Relaxed structures from a DFT study of MoI adsorbed on Mo(110) precovered with 10.7 N per nm²

They can include metastable forms and reference structures, such as a clean host or a free molecule. Learned potentials proposed many of the starting structures, and made any amorphous part.

A slab (IMo65N12), relaxed in rev-vdW-DF2 with the first 32 atoms held:
78
Lattice="10.9074 0 0 -3.6358 10.2836 0 0 0 25" pbc="T T F"
Mo 0 0 6
Mo 2.727 0 6
Mo 5.454 0 6
Mo 8.181 0 6
Mo -0.909 2.571 6
Mo 1.818 2.571 6
Mo 4.545 2.571 6
Mo 7.272 2.571 6
Mo -1.818 5.142 6
Mo 0.909 5.142 6
Mo 3.636 5.142 6
Mo 6.363 5.142 6
Mo -2.727 7.713 6
Mo 0 7.713 6
Mo 2.727 7.713 6
Mo 5.454 7.713 6
Mo 0.909 1.285 8.226
Mo 3.636 1.285 8.226
Mo 6.363 1.285 8.226
Mo 9.089 1.285 8.226
Mo 0 3.856 8.226
Mo 2.727 3.856 8.226
Mo 5.454 3.856 8.226
Mo 8.181 3.856 8.226
Mo -0.909 6.427 8.226
Mo 1.818 6.427 8.226
Mo 4.545 6.427 8.226
Mo 7.272 6.427 8.226
Mo -1.818 8.998 8.226
Mo 0.909 8.998 8.226
Mo 3.636 8.998 8.226
Mo 6.363 8.998 8.226
Mo 7.304 2.576 10.449
Mo -1.802 5.128 10.435
Mo 0.916 5.15 10.435
Mo -0.022 7.686 10.41
Mo 8.174 7.682 10.425
Mo 1.798 10.276 10.409
Mo 2.738 0.008 10.489
Mo 10.887 0.006 10.492
Mo -0.909 2.583 10.46
Mo 1.837 2.594 10.453
Mo 4.583 2.576 10.494
Mo 6.35 5.138 10.472
Mo 3.628 5.164 10.451
Mo 2.707 7.726 10.488
Mo 5.437 7.734 10.46
Mo 4.503 10.282 10.545
Mo -2.054 9.012 12.46
Mo 5.52 3.863 12.629
Mo 7.196 6.496 12.633
Mo 6.636 1.404 12.746
Mo 1.332 1.513 12.711
Mo 9.519 1.466 12.748
Mo 2.857 3.894 12.737
Mo 1.694 6.392 12.685
Mo 0.56 8.802 12.722
N 0.048 0.002 12.826
Mo 4.009 1.209 12.756
Mo 8.226 3.933 12.808
Mo 0.131 3.955 12.763
Mo -1.028 6.409 12.781
Mo 4.462 6.392 12.777
Mo 3.15 8.842 12.811
Mo 5.919 8.88 12.794
N 8.14 0.039 12.977
N 1.728 10.262 13.517
N 2.712 2.176 13.84
N 6.855 2.951 13.838
N 8.48 5.603 13.824
N 9.76 2.979 13.862
N 5.902 7.348 13.883
N 0.214 7.358 13.904
N 4.332 4.717 14.069
N 1.462 4.76 14.071
N 3.073 7.296 14.101
Mo 2.924 5.596 14.975
I 2.81 5.619 17.587

A slab (IMo65N12), relaxed in rev-vdW-DF2 with the first 32 atoms held:
78
Lattice="10.9074 0 0 -3.6358 10.2836 0 0 0 25" pbc="T T F"
Mo 0 0 6
Mo 2.727 0 6
Mo 5.454 0 6
Mo 8.181 0 6
Mo -0.909 2.571 6
Mo 1.818 2.571 6
Mo 4.545 2.571 6
Mo 7.272 2.571 6
Mo -1.818 5.142 6
Mo 0.909 5.142 6
Mo 3.636 5.142 6
Mo 6.363 5.142 6
Mo -2.727 7.713 6
Mo 0 7.713 6
Mo 2.727 7.713 6
Mo 5.454 7.713 6
Mo 0.909 1.285 8.226
Mo 3.636 1.285 8.226
Mo 6.363 1.285 8.226
Mo 9.089 1.285 8.226
Mo 0 3.856 8.226
Mo 2.727 3.856 8.226
Mo 5.454 3.856 8.226
Mo 8.181 3.856 8.226
Mo -0.909 6.427 8.226
Mo 1.818 6.427 8.226
Mo 4.545 6.427 8.226
Mo 7.272 6.427 8.226
Mo -1.818 8.998 8.226
Mo 0.909 8.998 8.226
Mo 3.636 8.998 8.226
Mo 6.363 8.998 8.226
Mo 1.817 2.595 10.343
Mo 5.454 7.688 10.341
Mo 5.454 -0.001 10.404
Mo 10.906 0 10.429
Mo 7.29 2.61 10.43
Mo -1.819 5.142 10.443
Mo 3.635 5.143 10.429
Mo -0.018 7.674 10.428
Mo 8.163 0.033 10.537
Mo 4.582 2.506 10.528
Mo -0.899 2.58 10.5
Mo 0.906 5.146 10.458
Mo 6.363 5.138 10.459
Mo 8.17 7.704 10.5
Mo 2.689 7.779 10.528
Mo -0.893 10.251 10.54
Mo 1.257 1.359 12.477
Mo 2.767 3.736 12.491
Mo 4.498 6.552 12.494
Mo 6.007 8.923 12.474
Mo 6.652 1.362 12.68
Mo 8.248 3.871 12.657
Mo -0.979 6.413 12.655
Mo 0.618 8.922 12.673
N 2.752 0.018 12.763
Mo 5.481 3.924 12.779
Mo 1.788 6.363 12.778
N 4.51 10.259 12.756
Mo 9.584 1.409 12.862
Mo 0.154 3.958 12.922
Mo 7.115 6.327 12.922
Mo -2.32 8.874 12.866
Mo 4.071 1.481 13.19
Mo 3.191 8.804 13.214
N 10.902 -0.001 13.484
N 5.45 0.003 13.661
N 6.898 2.933 13.769
N 0.37 7.352 13.767
N 9.677 3.016 13.888
N -2.407 7.265 13.889
N 1.684 4.678 13.99
N 5.585 5.611 13.989
N 3.979 3.109 14.163
N 3.286 7.169 14.174
Mo 3.635 5.139 14.575
I 3.671 5.119 17.217

A slab (IMo65N12), relaxed in rev-vdW-DF2 with the first 32 atoms held:
78
Lattice="10.9074 0 0 -3.6358 10.2836 0 0 0 25" pbc="T T F"
Mo 0 0 6
Mo 2.727 0 6
Mo 5.454 0 6
Mo 8.181 0 6
Mo -0.909 2.571 6
Mo 1.818 2.571 6
Mo 4.545 2.571 6
Mo 7.272 2.571 6
Mo -1.818 5.142 6
Mo 0.909 5.142 6
Mo 3.636 5.142 6
Mo 6.363 5.142 6
Mo -2.727 7.713 6
Mo 0 7.713 6
Mo 2.727 7.713 6
Mo 5.454 7.713 6
Mo 0.909 1.285 8.226
Mo 3.636 1.285 8.226
Mo 6.363 1.285 8.226
Mo 9.089 1.285 8.226
Mo 0 3.856 8.226
Mo 2.727 3.856 8.226
Mo 5.454 3.856 8.226
Mo 8.181 3.856 8.226
Mo -0.909 6.427 8.226
Mo 1.818 6.427 8.226
Mo 4.545 6.427 8.226
Mo 7.272 6.427 8.226
Mo -1.818 8.998 8.226
Mo 0.909 8.998 8.226
Mo 3.636 8.998 8.226
Mo 6.363 8.998 8.226
Mo 1.862 2.593 10.43
Mo 4.606 2.587 10.446
Mo 7.32 2.592 10.434
Mo -1.803 5.13 10.419
Mo 0.915 5.126 10.434
Mo 6.343 5.149 10.441
Mo 5.402 7.691 10.444
Mo 1.792 10.277 10.413
Mo 0.001 0.001 10.451
Mo 2.721 0 10.453
Mo -0.872 2.554 10.5
Mo 3.609 5.137 10.454
Mo -0.063 7.711 10.458
Mo 2.687 7.726 10.489
Mo 8.122 7.709 10.483
Mo 8.174 0.009 10.603
Mo 1.325 1.372 12.625
Mo 3.985 1.362 12.646
Mo 5.531 3.876 12.63
Mo -0.985 6.413 12.646
Mo 6.641 1.425 12.749
Mo 2.842 3.819 12.713
Mo 8.264 3.9 12.658
Mo 1.677 6.408 12.664
Mo 4.49 6.408 12.738
Mo 7.222 6.388 12.672
N 8.169 0.036 12.843
Mo 0.118 3.929 12.809
Mo -2.245 8.935 12.839
Mo 0.465 8.926 12.811
Mo 3.111 8.872 12.802
Mo 5.995 8.896 12.75
Mo 9.616 1.427 12.92
N 0.001 0.019 13.524
N 5.42 0.037 13.505
N 2.693 0.072 13.488
N 6.905 3.006 13.794
N -2.378 7.317 13.828
N 0.298 7.336 13.843
N 5.846 7.366 13.837
N 9.658 3.043 13.901
N 4.309 4.679 14.024
N 1.501 4.712 14.051
N 3.078 7.316 14.053
Mo 2.941 5.612 14.925
I 2.88 5.662 17.542

A slab (IMo65N12), relaxed in rev-vdW-DF2 with the first 32 atoms held:
78
Lattice="10.9074 0 0 -3.6358 10.2836 0 0 0 25" pbc="T T F"
Mo 0 0 6
Mo 2.727 0 6
Mo 5.454 0 6
Mo 8.181 0 6
Mo -0.909 2.571 6
Mo 1.818 2.571 6
Mo 4.545 2.571 6
Mo 7.272 2.571 6
Mo -1.818 5.142 6
Mo 0.909 5.142 6
Mo 3.636 5.142 6
Mo 6.363 5.142 6
Mo -2.727 7.713 6
Mo 0 7.713 6
Mo 2.727 7.713 6
Mo 5.454 7.713 6
Mo 0.909 1.285 8.226
Mo 3.636 1.285 8.226
Mo 6.363 1.285 8.226
Mo 9.089 1.285 8.226
Mo 0 3.856 8.226
Mo 2.727 3.856 8.226
Mo 5.454 3.856 8.226
Mo 8.181 3.856 8.226
Mo -0.909 6.427 8.226
Mo 1.818 6.427 8.226
Mo 4.545 6.427 8.226
Mo 7.272 6.427 8.226
Mo -1.818 8.998 8.226
Mo 0.909 8.998 8.226
Mo 3.636 8.998 8.226
Mo 6.363 8.998 8.226
Mo 8.152 7.657 10.33
Mo 5.466 0.012 10.403
Mo 1.819 2.618 10.432
Mo 7.292 2.595 10.433
Mo 9.098 5.108 10.401
Mo 0.916 5.155 10.434
Mo 3.617 5.171 10.445
Mo -0.044 7.69 10.417
Mo 7.258 10.275 10.444
Mo 2.725 0.002 10.53
Mo 4.555 2.573 10.52
Mo 6.327 5.149 10.455
Mo 2.722 7.744 10.481
Mo 5.436 7.737 10.516
Mo 8.235 0.003 10.645
Mo -0.875 2.559 10.559
Mo -2.441 8.925 12.496
Mo 7.2 6.418 12.588
Mo -1.063 6.46 12.587
Mo 1.302 1.416 12.666
Mo 6.699 1.436 12.706
Mo 2.772 3.922 12.71
Mo 5.516 3.891 12.672
Mo 8.249 3.944 12.684
Mo 1.656 6.451 12.68
Mo 0.544 8.867 12.725
N -0.961 10.173 12.736
Mo 4.067 1.351 12.825
Mo 0.03 4.016 12.815
Mo 4.463 6.412 12.77
Mo 3.188 8.874 12.759
N 8.215 0.072 12.903
Mo 9.648 1.457 13.057
Mo 5.967 8.87 13.147
N 5.428 0.022 13.473
N 0.063 0.005 13.601
N 2.682 2.28 13.82
N 6.896 3.032 13.788
N 0.098 7.378 13.825
N 9.617 3.101 13.959
N 5.938 7.182 13.961
N 4.282 4.707 14.054
N 1.413 4.809 14.069
N 3.06 7.315 14.072
Mo 2.899 5.621 14.953
I 2.819 5.667 17.569

A slab (Mo64N12), relaxed in rev-vdW-DF2 with the first 32 atoms held:
76
Lattice="10.9074 0 0 -3.6358 10.2836 0 0 0 25" pbc="T T F"
Mo 0 0 6
Mo 2.727 0 6
Mo 5.454 0 6
Mo 8.181 0 6
Mo -0.909 2.571 6
Mo 1.818 2.571 6
Mo 4.545 2.571 6
Mo 7.272 2.571 6
Mo -1.818 5.142 6
Mo 0.909 5.142 6
Mo 3.636 5.142 6
Mo 6.363 5.142 6
Mo -2.727 7.713 6
Mo 0 7.713 6
Mo 2.727 7.713 6
Mo 5.454 7.713 6
Mo 0.909 1.285 8.226
Mo 3.636 1.285 8.226
Mo 6.363 1.285 8.226
Mo 9.089 1.285 8.226
Mo 0 3.856 8.226
Mo 2.727 3.856 8.226
Mo 5.454 3.856 8.226
Mo 8.181 3.856 8.226
Mo -0.909 6.427 8.226
Mo 1.818 6.427 8.226
Mo 4.545 6.427 8.226
Mo 7.272 6.427 8.226
Mo -1.818 8.998 8.226
Mo 0.909 8.998 8.226
Mo 3.636 8.998 8.226
Mo 6.363 8.998 8.226
Mo -0.003 0.017 10.395
Mo 1.85 2.603 10.421
Mo 7.302 2.579 10.436
Mo 0.906 5.138 10.437
Mo -0.029 7.685 10.419
Mo 5.422 7.705 10.434
Mo 1.823 10.262 10.395
Mo 2.727 0.001 10.508
Mo 4.564 2.568 10.488
Mo 10.003 2.55 10.475
Mo -1.795 5.124 10.457
Mo 6.359 5.141 10.465
Mo 3.61 5.154 10.463
Mo 2.717 7.733 10.471
Mo 8.169 7.714 10.485
Mo 8.182 0 10.565
Mo 1.279 1.427 12.636
Mo 5.514 3.827 12.615
Mo 7.215 6.456 12.607
Mo 0.535 8.841 12.648
Mo 3.998 1.246 12.713
Mo 0.069 3.888 12.735
Mo 1.75 6.396 12.713
Mo -2.187 9.037 12.72
N 8.181 0.002 12.824
Mo 6.697 1.423 12.751
Mo 9.575 1.423 12.832
Mo 2.817 3.889 12.819
Mo 8.23 3.96 12.842
Mo 4.489 6.338 12.823
Mo -1.001 6.396 12.783
Mo 3.154 8.863 12.833
Mo 6.025 8.856 12.755
N 0.05 0.012 13.397
N 1.76 10.268 13.389
N 2.63 2.145 13.782
N 6.83 2.954 13.848
N 1.149 4.977 13.844
N 5.898 7.317 13.844
N -0.827 8.127 13.781
N 9.653 2.975 13.888
N 4.245 4.701 13.858
N 8.492 5.606 13.859
N 3.06 7.313 13.886
